Relaxed surfaces of KCa4Hg2TlC16 (C2/m)

Miller indices refer to the conventional cell with roughly a = 36.9 Å, b = 5.0 Å, c = 8.6 Å, beta = 103.3°. A slab's termination, or an adsorbate's site, needn't be the most stable one. Unless it was free, the lattice is the bulk crystal's, which may come from another functional.

A (100) slab (32 C, 8 Ca, 4 Hg, 2 K and 2 Tl atoms), relaxed in r2SCAN+rVV10 with the first 14 atoms held:
48
Lattice="4.9533 0 0 0 8.5771 0 0 0 33.5175" pbc="T T F"
Ca 0 8.341 12.746
Ca 2.477 4.542 12.833
Hg 2.477 1.49 13.848
Hg 0 5.694 14.571
Ca 0 2.515 15.367
Ca 2.477 7.475 15.589
Tl 2.477 4.315 16.11
Tl 0 0.004 17.407
Ca 0 5.422 17.929
Ca 2.477 1.804 18.151
Hg 2.477 7.203 18.947
Hg 0 2.83 19.67
Ca 0 8.355 20.684
Ca 2.477 4.555 20.771
K 0 0.105 7.751
C 1.242 0.722 10.405
C 3.712 0.722 10.405
C 0 1.439 10.415
C 2.477 1.436 10.414
C 0 2.863 10.409
C 2.477 2.86 10.412
C 1.236 3.575 10.394
C 3.717 3.575 10.394
C 1.236 5 10.369
C 3.717 5 10.369
C 0 5.713 10.377
C 2.477 5.717 10.366
C 0 7.139 10.357
C 2.477 7.143 10.385
C 1.242 7.858 10.378
C 3.712 7.858 10.378
C 1.242 0.759 23.089
C 3.711 0.759 23.089
C 0 1.477 23.077
C 2.477 1.473 23.095
C 0 2.901 23.11
C 2.477 2.898 23.124
C 1.237 3.613 23.142
C 3.716 3.613 23.142
C 0 5.754 23.141
C 0 7.18 23.134
C 2.477 7.184 23.131
C 1.242 7.9 23.12
C 3.711 7.9 23.12
C 1.237 5.041 23.167
C 3.717 5.041 23.167
C 2.477 5.758 23.178
K 0 0.144 25.743

A (11-1) slab (96 C, 24 Ca, 12 Hg, 6 K and 6 Tl atoms), relaxed in r2SCAN+rVV10 with the first 58 atoms held:
144
Lattice="9.9046 0 0 4.979 17.9575 0 0 0 29.9078" pbc="T T F"
C 7.461 15.319 12.104
C 9.935 15.335 12.1
C 4.987 15.355 12.102
C 12.413 15.357 12.104
Ca 5.234 7.814 12.251
Ca 12.123 10.155 13.367
C 2.466 2.613 13.517
C 4.944 2.612 13.515
C 7.422 2.633 13.519
C 9.896 2.65 13.514
Hg 7.479 6.074 13.549
Hg 2.453 6.797 13.506
C 4.986 15.342 13.528
C 7.46 15.331 13.53
C 9.934 15.337 13.526
C 12.413 15.357 13.53
Ca 7.751 10.377 13.702
C 1.23 2.628 14.23
C 3.702 2.596 14.231
C 6.186 2.633 14.233
C 8.655 2.661 14.231
C 6.225 15.321 14.244
C 8.694 15.328 14.243
C 11.177 15.359 14.244
C 13.648 15.351 14.244
Ca 4.746 4.974 14.832
Ca 4.758 12.911 14.832
Tl 4.954 9.635 14.948
K 4.95 0.007 14.954
K 9.903 0.007 14.954
Tl 9.926 8.337 14.96
Ca 10.122 5.061 15.076
Ca 10.133 12.999 15.076
C 1.231 2.622 15.664
C 3.702 2.613 15.664
C 6.185 2.644 15.665
C 8.654 2.651 15.664
C 6.225 15.312 15.677
C 8.693 15.339 15.675
C 13.649 15.344 15.678
C 11.178 15.376 15.677
Ca 7.128 7.595 16.205
C 2.467 2.615 16.377
C 4.945 2.635 16.382
C 7.419 2.641 16.378
C 9.893 2.63 16.38
Hg 12.426 11.175 16.402
Hg 7.401 11.898 16.359
C 4.984 15.323 16.394
C 7.458 15.339 16.389
C 9.936 15.361 16.393
C 12.414 15.359 16.391
Ca 2.757 7.817 16.541
Ca 9.645 10.159 17.657
C 2.467 2.615 17.804
C 4.944 2.637 17.808
C 9.893 2.617 17.806
C 7.418 2.653 17.804
K 11.166 15.561 6.962
Hg 13.333 12.942 8.071
Ca 6.559 13.181 8.315
Ca 8.578 5.833 8.537
Ca 3.603 5.829 8.592
Ca 4.343 10.117 9.127
C 9.935 14.939 9.239
C 4.997 14.806 9.298
C 12.432 14.815 9.285
C 7.468 15.049 9.257
Ca 10.075 9.906 9.404
C 2.454 4.026 9.504
C 4.925 4.117 9.544
C 9.882 4.084 9.507
C 7.397 4.135 9.551
C 11.167 15.036 9.948
C 8.712 15.126 9.947
K 2.449 0.033 10.039
C 13.666 15.043 9.969
C 6.233 15.109 9.97
C 1.22 3.61 10.059
C 3.701 3.663 10.127
C 8.638 3.72 10.135
C 6.167 3.757 10.14
Tl 7.209 10.57 10.39
Tl 2.416 8.185 10.642
Ca 12.464 12.949 11.029
Hg 8.373 7.857 11.262
C 1.225 2.991 11.396
C 3.705 3.022 11.429
C 6.176 3.105 11.439
C 8.643 3.094 11.443
Ca 10.479 5.635 11.414
C 6.222 15.311 11.407
C 8.703 15.289 11.395
C 11.174 15.291 11.391
C 13.656 15.323 11.395
Hg 9.745 11.765 11.874
C 2.466 2.809 12.097
C 4.945 2.859 12.106
C 7.411 2.886 12.114
C 9.89 2.862 12.099
Hg 4.876 11.172 12.11
Hg 10.003 6.8 17.798
C 4.99 15.11 17.809
C 7.469 15.086 17.793
C 9.935 15.114 17.801
C 12.413 15.163 17.811
Hg 5.134 6.207 18.033
C 1.223 2.649 18.513
C 3.706 2.681 18.517
C 6.177 2.683 18.512
C 8.657 2.662 18.501
Ca 4.401 12.337 18.494
C 6.236 14.879 18.465
C 8.704 14.867 18.469
C 11.175 14.95 18.479
C 13.655 14.981 18.512
Hg 6.507 10.115 18.646
Ca 2.415 5.023 18.879
Tl 12.464 9.788 19.266
Tl 7.67 7.402 19.518
C 8.713 14.216 19.767
C 6.242 14.252 19.773
C 11.178 14.309 19.781
C 13.659 14.363 19.849
C 1.214 2.929 19.939
C 8.646 2.863 19.938
K 12.43 17.939 19.869
C 6.168 2.847 19.961
C 3.713 2.936 19.96
C 7.482 13.837 20.356
C 4.997 13.888 20.4
C 9.955 13.856 20.364
C 12.426 13.946 20.404
Ca 4.805 8.067 20.504
C 2.447 3.158 20.623
C 9.882 3.167 20.609
C 7.411 2.923 20.65
C 4.945 3.033 20.669
Ca 10.536 7.855 20.78
Ca 11.276 12.143 21.316
Ca 6.302 12.139 21.371
Ca 8.321 4.792 21.593
Hg 1.547 5.03 21.837
K 3.713 2.412 22.946

A (11-1) slab (160 C, 40 Ca, 20 Hg, 10 K and 10 Tl atoms), relaxed in r2SCAN+rVV10 with the first 68 atoms held:
240
Lattice="9.9046 0 0 4.979 17.9575 0 0 0 38.4866" pbc="T T F"
C 2.467 2.615 16.377
C 4.945 2.635 16.382
C 7.419 2.641 16.378
C 9.893 2.63 16.38
Hg 12.426 11.175 16.402
C 4.984 15.323 16.394
C 7.458 15.339 16.389
C 9.936 15.361 16.393
C 12.414 15.359 16.391
Ca 2.757 7.817 16.541
Ca 9.645 10.159 17.657
C 2.467 2.615 17.804
C 4.944 2.637 17.808
C 9.893 2.617 17.806
C 7.418 2.653 17.804
Hg 5.002 6.078 17.838
Hg 9.881 6.801 17.795
C 4.983 15.335 17.82
C 7.457 15.341 17.816
C 12.414 15.346 17.817
C 9.936 15.36 17.82
Ca 5.274 10.381 17.992
C 1.224 2.6 18.52
C 3.709 2.637 18.522
C 8.658 2.632 18.519
C 6.178 2.664 18.521
C 6.217 15.332 18.532
C 13.653 15.324 18.533
C 8.7 15.363 18.533
C 11.171 15.354 18.533
Ca 2.269 4.977 19.121
Ca 12.185 12.915 19.121
K 2.473 0.011 19.243
K 7.425 0.011 19.243
Tl 7.449 8.341 19.25
Tl 12.381 9.638 19.237
Ca 7.645 5.065 19.366
Ca 7.656 13.002 19.365
C 1.225 2.617 19.954
C 3.708 2.648 19.954
C 8.659 2.625 19.953
C 6.177 2.655 19.953
C 6.216 15.343 19.965
C 11.172 15.347 19.968
C 13.652 15.315 19.966
C 8.701 15.38 19.967
Ca 4.651 7.599 20.495
Hg 4.924 11.902 20.648
C 2.468 2.639 20.671
C 4.942 2.645 20.667
C 7.416 2.634 20.669
C 9.894 2.619 20.667
Hg 9.949 11.179 20.691
C 4.981 15.343 20.678
C 12.411 15.326 20.683
C 7.459 15.364 20.682
C 9.937 15.363 20.68
Ca 10.184 7.821 20.83
Ca 7.168 10.162 21.946
C 2.467 2.64 22.098
C 7.416 2.62 22.096
C 9.894 2.619 22.094
C 4.941 2.657 22.093
Hg 7.404 6.804 22.085
C 4.98 15.345 22.105
C 9.937 15.349 22.107
C 12.411 15.338 22.109
C 7.458 15.364 22.109
K 11.243 15.674 7.094
Hg 12.902 12.738 7.99
Ca 6.064 12.996 8.017
Ca 3.667 6.085 8.172
Ca 8.849 6.923 8.898
Ca 9.304 12.423 8.923
Ca 4.035 9.967 8.993
C 7.497 14.383 9.35
C 4.996 14.594 9.315
C 9.955 14.674 9.287
C 12.434 14.713 9.293
C 2.469 4.874 9.732
K 7.224 17.265 9.791
C 4.95 5.061 9.858
C 9.919 5.076 9.863
Tl 10.993 9.611 9.871
Tl 7.154 10.238 9.947
C 7.424 5.219 9.965
C 6.238 14.652 10.023
C 8.717 14.753 9.999
C 11.185 14.914 9.97
C 13.678 14.9 9.979
C 3.713 4.513 10.348
C 11.127 4.47 10.303
C 6.197 4.629 10.408
C 8.665 4.667 10.439
Ca 5.998 7.162 10.81
Ca 12.516 12.838 11.092
Ca 1.904 6.652 11.367
C 6.238 15.015 11.427
C 8.708 15.085 11.416
C 11.184 15.213 11.396
C 13.671 15.189 11.399
C 1.228 3.722 11.549
C 3.714 3.704 11.552
C 6.193 3.756 11.57
C 8.656 3.774 11.576
Hg 9.094 8.193 11.71
Hg 4.817 10.826 11.933
Hg 9.806 11.565 11.958
C 7.473 15.141 12.124
C 5.002 15.188 12.112
C 9.942 15.238 12.105
C 12.423 15.304 12.101
C 2.47 3.407 12.184
C 4.953 3.403 12.185
C 7.424 3.427 12.197
C 9.893 3.449 12.2
Hg 4.227 7.527 13.339
Ca 12.089 9.974 13.331
Ca 7.544 10.244 13.408
C 4.948 2.887 13.524
C 7.424 2.933 13.538
C 2.468 2.96 13.543
C 9.896 2.97 13.546
C 4.995 15.314 13.534
C 7.467 15.284 13.54
C 9.94 15.329 13.53
C 12.419 15.348 13.529
Hg 7.434 6.679 13.575
C 6.19 2.746 14.229
C 1.234 2.827 14.243
C 3.703 2.779 14.234
C 8.654 2.798 14.239
C 6.233 15.307 14.249
C 8.7 15.32 14.248
C 11.182 15.366 14.244
C 13.654 15.365 14.244
K 4.943 0.056 14.806
K 9.91 0.059 14.828
Tl 9.935 8.34 14.828
Ca 4.726 12.928 14.845
Ca 5.09 5.049 14.89
Ca 10.098 12.925 14.938
Tl 4.953 9.8 15.006
Ca 9.768 5.101 15.231
C 3.703 2.642 15.665
C 6.186 2.634 15.666
C 8.653 2.644 15.668
C 1.232 2.657 15.669
C 6.227 15.321 15.683
C 8.695 15.346 15.682
C 11.177 15.376 15.679
C 13.65 15.361 15.68
Hg 7.414 11.722 16.194
Ca 7.103 7.721 16.299
Ca 12.727 10.259 22.188
Hg 2.511 6.257 22.292
C 1.23 2.634 22.805
C 6.18 2.618 22.807
C 8.652 2.603 22.808
C 3.699 2.658 22.803
C 6.223 15.337 22.821
C 8.693 15.323 22.818
C 11.176 15.336 22.819
C 13.644 15.345 22.821
Ca 10.062 12.878 23.256
Ca 9.732 5.055 23.548
Tl 4.972 8.18 23.481
Ca 5.199 5.052 23.642
Ca 4.835 12.931 23.597
Tl 9.894 9.64 23.658
K 4.983 17.923 23.681
K 9.92 17.921 23.658
C 6.176 2.615 24.242
C 8.648 2.613 24.243
C 1.225 2.66 24.239
C 3.693 2.672 24.237
C 8.691 15.152 24.243
C 11.176 15.182 24.248
C 6.222 15.2 24.253
C 13.64 15.233 24.258
C 2.458 2.696 24.946
Hg 12.396 11.301 24.912
C 7.457 15.02 24.944
C 9.933 15.01 24.94
C 12.406 15.046 24.948
C 7.411 2.632 24.957
C 4.93 2.666 24.952
C 9.89 2.651 24.956
C 4.977 15.092 24.963
Ca 2.381 7.735 25.079
Hg 5.698 10.453 25.148
Ca 7.741 8.005 25.156
C 9.936 14.531 26.286
C 4.972 14.577 26.302
C 7.455 14.573 26.303
C 12.405 14.553 26.289
C 7.407 2.675 26.385
C 9.888 2.742 26.382
C 2.452 2.839 26.363
C 4.923 2.792 26.374
Hg 10.024 6.415 26.528
Hg 5.108 7.153 26.553
Hg 10.735 9.787 26.776
C 11.174 14.206 26.91
C 13.637 14.224 26.916
C 6.211 14.275 26.934
C 8.697 14.258 26.938
C 6.159 2.79 27.088
C 8.646 2.767 27.091
C 1.217 2.895 27.071
C 3.687 2.965 27.059
Ca 8.021 11.327 27.119
Ca 7.314 5.141 27.394
Ca 3.927 10.818 27.676
C 11.165 13.312 28.047
C 3.728 13.351 28.079
C 6.213 13.467 28.139
C 8.703 13.509 28.184
C 6.152 3.08 28.508
C 8.645 3.066 28.517
C 1.208 3.226 28.487
C 3.688 3.327 28.463
Tl 2.771 7.741 28.54
C 12.406 12.76 28.521
Tl 8.836 8.369 28.615
C 4.975 12.919 28.629
C 9.91 12.904 28.623
K 2.701 0.714 28.695
C 7.456 13.106 28.755
C 2.428 3.596 29.137
C 7.395 3.267 29.193
C 9.874 3.305 29.199
C 4.929 3.385 29.172
Ca 5.89 8.013 29.493
Ca 10.526 5.556 29.564
Ca 10.98 11.056 29.588
Ca 6.258 11.895 30.315
Ca 3.862 4.984 30.47
Hg 6.928 5.242 30.497
K 8.587 2.305 31.393

A (11-1) slab (96 C, 24 Ca, 12 Hg, 6 K and 6 Tl atoms), relaxed in r2SCAN+rVV10 with the first 88 atoms held:
144
Lattice="9.9046 0 0 4.979 17.9575 0 0 0 32.4735" pbc="T T F"
C 1.227 2.648 12.657
C 3.709 2.618 12.657
C 6.18 2.61 12.658
C 8.662 2.64 12.658
C 6.222 15.34 12.672
C 8.702 15.308 12.67
C 11.17 15.336 12.669
C 13.655 15.372 12.671
Ca 9.606 7.591 13.199
C 2.466 2.627 13.373
C 4.944 2.612 13.371
C 7.422 2.631 13.375
C 9.896 2.638 13.371
Hg 4.999 11.172 13.395
Hg 9.878 11.895 13.352
C 7.461 15.319 13.387
C 9.935 15.335 13.382
C 4.987 15.355 13.385
C 12.413 15.357 13.387
Ca 5.234 7.814 13.534
Ca 12.123 10.155 14.65
C 2.466 2.613 14.8
C 4.944 2.612 14.798
C 7.422 2.633 14.802
C 9.896 2.65 14.797
Hg 7.479 6.074 14.832
Hg 2.453 6.797 14.789
C 4.986 15.342 14.811
C 7.46 15.331 14.813
C 9.934 15.337 14.809
C 12.413 15.357 14.813
Ca 7.751 10.377 14.985
C 1.23 2.628 15.513
C 3.702 2.596 15.513
C 6.186 2.633 15.515
C 8.655 2.661 15.514
C 6.225 15.321 15.527
C 8.694 15.328 15.526
C 11.177 15.359 15.526
C 13.648 15.351 15.527
Ca 4.746 4.974 16.115
Ca 4.758 12.911 16.114
K 4.95 0.007 16.237
K 9.903 0.007 16.237
Tl 9.926 8.337 16.243
Tl 4.954 9.635 16.23
Ca 10.122 5.061 16.359
Ca 10.133 12.999 16.359
C 1.231 2.622 16.947
C 3.702 2.613 16.947
C 6.185 2.644 16.948
C 8.654 2.651 16.947
C 6.225 15.312 16.96
C 8.693 15.339 16.958
C 13.649 15.344 16.961
C 11.178 15.376 16.96
Ca 7.128 7.595 17.488
Hg 7.401 11.898 17.642
C 2.467 2.615 17.66
C 4.945 2.635 17.664
C 7.419 2.641 17.66
C 9.893 2.63 17.663
Hg 12.426 11.175 17.685
C 4.984 15.323 17.676
C 7.458 15.339 17.672
C 9.936 15.361 17.676
C 12.414 15.359 17.674
Ca 2.757 7.817 17.823
Ca 9.645 10.159 18.94
C 2.467 2.615 19.087
C 4.944 2.637 19.091
C 9.893 2.617 19.089
C 7.418 2.653 19.087
Hg 5.002 6.078 19.121
Hg 9.881 6.801 19.078
C 4.983 15.335 19.103
C 7.457 15.341 19.098
C 12.414 15.346 19.1
C 9.936 15.36 19.103
Ca 5.274 10.381 19.275
C 1.224 2.6 19.803
C 3.709 2.637 19.805
C 8.658 2.632 19.802
C 6.178 2.664 19.803
C 6.217 15.332 19.815
C 13.653 15.324 19.816
C 8.7 15.363 19.816
C 11.171 15.354 19.816
Ca 4.954 12.559 7.286
Hg 7.503 10.972 7.936
Hg 12.365 10.899 7.982
C 3.76 12.944 9.325
C 8.684 12.898 9.341
C 6.208 12.984 9.28
C 11.187 12.862 9.381
C 7.471 13.575 9.647
C 9.937 13.489 9.712
C 12.402 13.541 9.68
C 4.984 13.581 9.707
Ca 5.007 10.71 9.985
Ca 9.897 10.815 10.002
K 7.42 2.798 10.271
C 12.406 14.641 10.643
C 7.469 14.666 10.62
C 4.981 14.635 10.695
C 9.939 14.556 10.695
C 11.169 14.945 11.297
C 6.224 15.007 11.276
C 8.707 14.952 11.285
C 13.646 14.994 11.29
K 2.471 0.34 11.503
Tl 12.369 9.148 11.642
Ca 2.504 4.477 11.778
Tl 7.474 9.57 11.845
Ca 12.612 12.613 12.05
Ca 7.186 12.706 12.069
Ca 7.694 5.266 20.405
Ca 2.267 5.359 20.423
Tl 7.406 8.402 20.628
Ca 12.375 13.495 20.695
Tl 2.511 8.824 20.832
K 12.408 17.632 20.971
C 1.233 2.978 21.183
C 3.71 3.027 21.177
C 6.173 3.021 21.188
C 8.655 2.966 21.198
C 2.474 3.331 21.83
C 9.898 3.338 21.779
C 4.941 3.417 21.779
C 7.411 3.306 21.854
K 7.46 15.175 22.202
Ca 4.983 7.157 22.472
Ca 9.872 7.263 22.488
C 2.478 4.431 22.793
C 7.408 4.398 22.826
C 9.896 4.391 22.767
C 4.943 4.484 22.762
C 11.119 5.028 23.149
C 3.692 5.11 23.093
C 6.195 5.074 23.132
C 8.672 4.988 23.194
Hg 7.376 7 24.538
Hg 2.515 7.073 24.491
Ca 9.925 5.413 25.188

A (11-1) slab (160 C, 40 Ca, 20 Hg, 10 K and 10 Tl atoms), relaxed in r2SCAN+rVV10 with the first 88 atoms held:
240
Lattice="9.9046 0 0 4.979 17.9575 0 0 0 41.0523" pbc="T T F"
C 1.231 2.622 16.947
C 3.702 2.613 16.947
C 6.185 2.644 16.948
C 8.654 2.651 16.947
C 6.225 15.312 16.96
C 8.693 15.339 16.958
C 13.649 15.344 16.961
C 11.178 15.376 16.96
Ca 7.128 7.595 17.488
Hg 7.401 11.898 17.642
C 2.467 2.615 17.66
C 4.945 2.635 17.664
C 7.419 2.641 17.66
C 9.893 2.63 17.663
Hg 12.426 11.175 17.685
C 4.984 15.323 17.676
C 7.458 15.339 17.672
C 9.936 15.361 17.676
C 12.414 15.359 17.674
Ca 2.757 7.817 17.823
Ca 9.645 10.159 18.94
C 2.467 2.615 19.087
C 4.944 2.637 19.091
C 9.893 2.617 19.089
C 7.418 2.653 19.087
Hg 5.002 6.078 19.121
Hg 9.881 6.801 19.078
C 4.983 15.335 19.103
C 7.457 15.341 19.098
C 12.414 15.346 19.1
C 9.936 15.36 19.103
Ca 5.274 10.381 19.275
C 1.224 2.6 19.803
C 3.709 2.637 19.805
C 8.658 2.632 19.802
C 6.178 2.664 19.803
C 6.217 15.332 19.815
C 13.653 15.324 19.816
C 8.7 15.363 19.816
C 11.171 15.354 19.816
Ca 2.269 4.977 20.404
Ca 12.185 12.915 20.404
K 2.473 0.011 20.526
K 7.425 0.011 20.526
Tl 7.449 8.341 20.532
Tl 12.381 9.638 20.52
Ca 7.645 5.065 20.648
Ca 7.656 13.002 20.648
C 1.225 2.617 21.236
C 3.708 2.648 21.237
C 8.659 2.625 21.236
C 6.177 2.655 21.236
C 6.216 15.343 21.248
C 13.652 15.315 21.249
C 8.701 15.38 21.25
C 11.172 15.347 21.25
Ca 4.651 7.599 21.778
C 4.942 2.645 21.95
C 9.894 2.619 21.95
Hg 4.924 11.902 21.931
C 2.468 2.639 21.954
C 7.416 2.634 21.952
Hg 9.949 11.179 21.974
C 4.981 15.343 21.961
C 12.411 15.326 21.966
C 7.459 15.364 21.965
C 9.937 15.363 21.963
Ca 10.184 7.821 22.113
Ca 7.168 10.162 23.229
C 2.467 2.64 23.381
C 7.416 2.62 23.378
C 9.894 2.619 23.376
C 4.941 2.657 23.376
Hg 2.524 6.081 23.411
Hg 7.404 6.804 23.368
C 4.98 15.345 23.388
C 9.937 15.349 23.39
C 12.411 15.338 23.392
C 7.458 15.364 23.392
Ca 12.701 10.384 23.564
C 1.232 2.64 24.094
C 6.18 2.636 24.091
C 8.652 2.603 24.092
C 3.701 2.668 24.093
C 11.176 15.328 24.106
C 13.645 15.336 24.105
C 6.223 15.366 24.105
C 8.694 15.358 24.106
Hg 11.898 11.677 7.079
Ca 5.025 12.025 7.349
Hg 7.283 10.121 8.249
C 8.69 12.25 9.442
C 3.763 12.336 9.366
C 6.216 12.338 9.399
C 11.188 12.279 9.425
Ca 10.057 10.126 9.594
C 9.934 12.848 9.839
C 4.986 12.943 9.807
C 7.476 12.927 9.763
C 12.414 12.92 9.774
Ca 4.885 10.206 10.258
K 7.182 5.073 10.62
C 9.937 13.894 10.84
C 4.987 13.975 10.814
C 7.469 14.002 10.752
C 12.415 13.99 10.757
K 1.781 1.875 11.24
C 8.701 14.336 11.4
C 11.175 14.336 11.396
C 6.227 14.365 11.387
C 13.653 14.361 11.39
Tl 7.546 8.646 11.573
Tl 2.431 8.588 11.712
Ca 3.127 5.425 11.898
Ca 7.661 11.868 12.006
Ca 12.138 11.948 12.118
C 3.672 3.356 12.71
C 6.227 14.905 12.706
C 8.7 14.892 12.714
C 11.176 14.885 12.712
C 13.651 14.899 12.708
C 6.136 3.791 12.811
Ca 9.873 6.356 12.756
Hg 9.901 9.937 12.82
C 1.257 4.043 12.908
C 8.633 4.209 12.985
C 4.939 3.292 13.408
Hg 4.962 10.976 13.424
C 9.937 15.048 13.402
C 4.987 15.061 13.394
C 7.462 15.091 13.4
C 12.414 15.074 13.401
C 2.466 3.428 13.465
C 7.389 3.662 13.508
C 9.887 3.761 13.546
Ca 5.114 7.935 13.451
Hg 7.469 6.507 14.742
C 4.943 2.891 14.806
C 2.463 3.004 14.849
C 7.414 3.044 14.828
C 9.89 3.065 14.835
Hg 2.492 6.827 14.769
C 4.987 15.264 14.807
C 7.46 15.27 14.807
C 9.936 15.261 14.81
C 12.414 15.264 14.808
Ca 12.159 9.97 14.867
Ca 7.753 10.132 15.005
C 1.227 2.847 15.528
C 3.698 2.761 15.517
C 6.187 2.806 15.517
C 8.649 2.871 15.523
C 6.225 15.296 15.522
C 8.694 15.301 15.523
C 11.179 15.319 15.523
C 13.65 15.308 15.521
K 4.976 0.063 15.907
K 9.869 0.069 16.008
Ca 4.828 5.12 16.057
Ca 4.778 12.817 16.068
Tl 9.936 8.219 16.18
Tl 4.985 9.541 16.315
Ca 10.12 12.95 16.316
Ca 10.064 5.097 16.486
Ca 9.766 12.883 24.566
Ca 9.709 5.03 24.736
Tl 4.94 8.439 24.738
Tl 9.894 9.761 24.872
Ca 5.148 5.163 24.985
Ca 5.097 12.859 24.995
K 9.96 17.911 25.045
K 14.854 17.916 25.145
C 1.231 2.678 25.529
C 3.7 2.684 25.53
C 6.18 2.671 25.531
C 8.651 2.66 25.529
C 8.698 15.132 25.524
C 11.181 15.109 25.529
C 6.227 15.218 25.535
C 13.643 15.174 25.536
Ca 12.077 7.847 26.047
C 2.465 2.709 26.245
C 4.938 2.716 26.245
C 7.416 2.715 26.245
C 9.894 2.718 26.243
Ca 7.671 8.009 26.186
C 9.94 14.915 26.218
C 12.416 14.935 26.224
C 7.462 14.976 26.203
C 4.982 15.089 26.246
Hg 7.434 11.153 26.283
Hg 12.361 11.473 26.31
C 9.943 14.219 27.506
C 12.441 14.318 27.544
Hg 4.963 7.003 27.628
Ca 4.811 10.044 27.601
C 7.46 14.552 27.587
C 4.987 14.688 27.644
C 2.463 2.889 27.653
C 4.939 2.918 27.658
C 7.416 2.905 27.652
C 9.893 2.932 27.651
C 11.197 13.771 28.068
C 8.668 13.937 28.144
Hg 9.929 8.043 28.232
C 13.694 14.189 28.241
C 1.226 3.087 28.338
C 3.698 3.074 28.346
C 6.179 3.08 28.344
C 8.654 3.095 28.341
Ca 9.957 11.624 28.296
C 6.253 14.623 28.342
Ca 7.692 6.031 28.934
Ca 2.265 6.111 29.046
Ca 6.799 12.555 29.155
Tl 7.494 9.392 29.34
Tl 12.284 9.333 29.48
C 1.224 3.643 29.652
C 3.698 3.615 29.665
C 6.177 3.618 29.662
C 8.654 3.644 29.657
K 8.145 16.104 29.812
C 4.939 4.004 30.238
C 9.893 4.086 30.212
C 2.457 3.978 30.301
C 7.415 3.989 30.295
K 12.648 12.907 30.432
Ca 5.04 7.773 30.795
C 4.939 5.037 31.245
C 9.896 5.132 31.213
C 2.449 5.053 31.289
C 7.416 5.06 31.278
Ca 9.773 7.854 31.458
C 8.642 5.7 31.627
C 11.139 5.73 31.61
C 3.709 5.642 31.653
C 6.162 5.644 31.686
Hg 2.642 7.859 32.803
Ca 4.9 5.954 33.703
Hg 7.932 6.302 33.973

A (10-1) slab (96 C, 24 Ca, 12 Hg, 6 K and 6 Tl atoms), relaxed in r2SCAN+rVV10 with the first 55 atoms held:
144
Lattice="4.9533 0 0 0 35.915 0 0 0 28.194" pbc="T T F"
Ca 2.477 5.046 11.837
Ca 2.477 12.984 11.837
Tl 2.477 8.323 12.069
K 2.477 17.95 12.081
Tl 2.477 27.578 12.094
K 2.477 35.908 12.081
Ca 2.477 22.916 12.325
Ca 2.477 30.854 12.326
C 1.235 2.635 12.811
C 3.718 2.635 12.811
C 1.236 15.323 12.787
C 3.718 15.323 12.787
C 1.236 20.554 12.81
C 3.718 20.554 12.81
C 1.235 33.285 12.783
C 3.718 33.285 12.783
Ca 0 25.757 13.197
C 0 2.623 13.523
C 2.477 2.644 13.526
C 0 15.321 13.5
C 2.477 15.312 13.502
C 2.477 20.537 13.527
C 0 20.555 13.523
Hg 0 29.115 13.474
C 0 33.298 13.496
C 2.477 33.292 13.501
Hg 0 11.88 13.56
Ca 0 7.576 13.867
Ca 2.477 10.359 14.583
C 0 2.624 14.948
Hg 2.477 6.056 14.89
C 0 15.291 14.924
C 2.477 15.313 14.928
C 0 20.559 14.95
C 0 33.313 14.923
C 2.477 33.296 14.928
C 2.477 2.615 14.951
C 2.477 20.552 14.955
Hg 2.477 24.736 14.976
Ca 2.477 28.094 15.254
C 1.241 15.301 15.64
C 3.712 15.301 15.64
C 1.241 33.296 15.641
C 3.712 33.296 15.641
C 1.241 2.613 15.663
C 3.712 2.613 15.663
C 1.241 20.566 15.668
C 3.712 20.566 15.668
Ca 0 22.997 16.125
Ca 0 30.934 16.125
Tl 0 9.613 16.382
K 0 17.943 16.37
Tl 0 26.273 16.357
K 0 35.9 16.37
Ca 0 12.889 16.614
K 0 0.76 7.377
K 0 17.149 7.417
Tl 0 9.36 7.55
Ca 0 12.682 7.538
Ca 0 5.192 7.611
Tl 0 26.692 7.717
Hg 2.477 28.294 8.325
C 1.237 3.481 8.621
C 3.716 3.481 8.621
C 1.237 14.382 8.622
C 3.716 14.382 8.622
C 1.239 34.562 8.74
C 3.714 34.562 8.74
C 1.24 19.262 8.77
C 3.713 19.262 8.77
Ca 2.477 7.854 8.923
Hg 2.477 10.961 9.106
C 0 3.2 9.287
C 2.477 3.212 9.263
C 0 14.682 9.281
C 2.477 14.689 9.252
C 0 34.148 9.34
C 2.477 34.134 9.324
C 0 19.676 9.37
C 2.477 19.691 9.353
Ca 2.477 25.511 9.53
Ca 0 28.687 10.316
Hg 0 6.895 10.603
C 2.477 15.185 10.63
C 2.477 33.51 10.641
C 0 2.817 10.684
C 2.477 2.776 10.66
C 0 15.118 10.664
C 0 20.287 10.683
C 2.477 20.322 10.668
Hg 0 24.048 10.655
C 0 33.539 10.655
Ca 0 10.136 10.945
C 1.235 15.264 11.348
C 3.718 15.264 11.348
C 1.237 33.362 11.348
C 3.717 33.362 11.348
C 1.235 2.698 11.375
C 3.718 2.698 11.375
C 1.237 20.467 11.374
C 3.717 20.467 11.374
Ca 0 5.152 16.612
C 1.242 2.811 17.086
C 3.712 2.811 17.086
C 1.242 15.232 17.073
C 3.711 15.232 17.073
C 1.242 20.917 17.072
C 3.711 20.917 17.072
C 1.245 33.039 17.062
C 3.709 33.039 17.062
Ca 2.477 7.805 17.544
C 2.477 21.331 17.647
C 2.477 3.091 17.735
C 0 21.234 17.733
C 2.477 32.712 17.701
C 0 32.778 17.731
C 0 3.002 17.784
C 0 15.141 17.785
C 2.477 15.1 17.763
Hg 2.477 29.288 17.858
Hg 2.477 10.964 17.965
Ca 2.477 25.171 18.373
C 0 22.41 18.62
C 2.477 22.451 18.586
C 0 31.774 18.789
C 2.477 31.787 18.822
C 2.477 3.92 18.919
C 1.23 23.083 18.885
C 3.723 23.083 18.885
C 0 3.855 18.965
C 2.477 14.65 19.139
C 0 14.632 19.155
C 1.241 31.197 19.228
C 3.712 31.197 19.228
Hg 0 6.822 19.343
C 1.229 4.391 19.448
C 3.724 4.391 19.448
Ca 0 9.826 19.567
C 1.237 14.32 19.772
C 3.716 14.32 19.772
Ca 0 29.227 19.86
Hg 0 25.162 20.089
Ca 2.477 5.775 20.914
Ca 2.477 12.729 20.896
